Relaxed crystal structures

CsPd2Si2 (I4/mmm), relaxed in r2SCAN:
{"group": "I4/mmm", "cell": {"a": 4.143, "c": 14.758}, "sites": [["Cs", "2a", 0, 0, 0], ["Pd", "4d", 0, 0.5, 0.25], ["Si", "4e", 0, 0, 0.3329]]}

LiCu2Si2 (I4/mmm), relaxed in PBEsol:
{"group": "I4/mmm", "cell": {"a": 3.757, "c": 10.189}, "sites": [["Li", "2a", 0, 0, 0], ["Cu", "4d", 0, 0.5, 0.25], ["Si", "4e", 0, 0, 0.3876]]}
